Relaxed crystal structures

Ag2BeGeTe4 (I-4), relaxed in HSE06+D3:
{"group": "I-4", "cell": {"a": 6.179, "c": 11.367}, "sites": [["Ag", "2a", 0, 0, 0], ["Ag", "2c", 0, 0.5, 0.25], ["Be", "2b", 0, 0, 0.5], ["Ge", "2d", 0, 0.5, 0.75], ["Te", "8g", 0.2158, 0.2389, 0.6174]]}

BeAu2SiTe4 (I-4), relaxed in HSE06+D3:
{"group": "I-4", "cell": {"a": 6.031, "c": 11.422}, "sites": [["Au", "2a", 0, 0, 0], ["Au", "2c", 0, 0.5, 0.25], ["Be", "2b", 0, 0, 0.5], ["Si", "2d", 0, 0.5, 0.75], ["Te", "8g", 0.2169, 0.2429, 0.6203]]}

Cu2BeSiTe4 (I-4), relaxed in HSE06+D3:
{"group": "I-4", "cell": {"a": 5.821, "c": 11.278}, "sites": [["Cu", "2a", 0, 0, 0], ["Cu", "2c", 0, 0.5, 0.25], ["Be", "2b", 0, 0, 0.5], ["Si", "2d", 0, 0.5, 0.75], ["Te", "8g", 0.2372, 0.2428, 0.6201]]}

Ag2MgSnTe4 (I-4), relaxed in HSE06+D3:
{"group": "I-4", "cell": {"a": 6.375, "c": 12.53}, "sites": [["Ag", "2a", 0, 0, 0], ["Ag", "2c", 0, 0.5, 0.25], ["Mg", "2b", 0, 0, 0.5], ["Sn", "2d", 0, 0.5, 0.75], ["Te", "8g", 0.2481, 0.2515, 0.624]]}
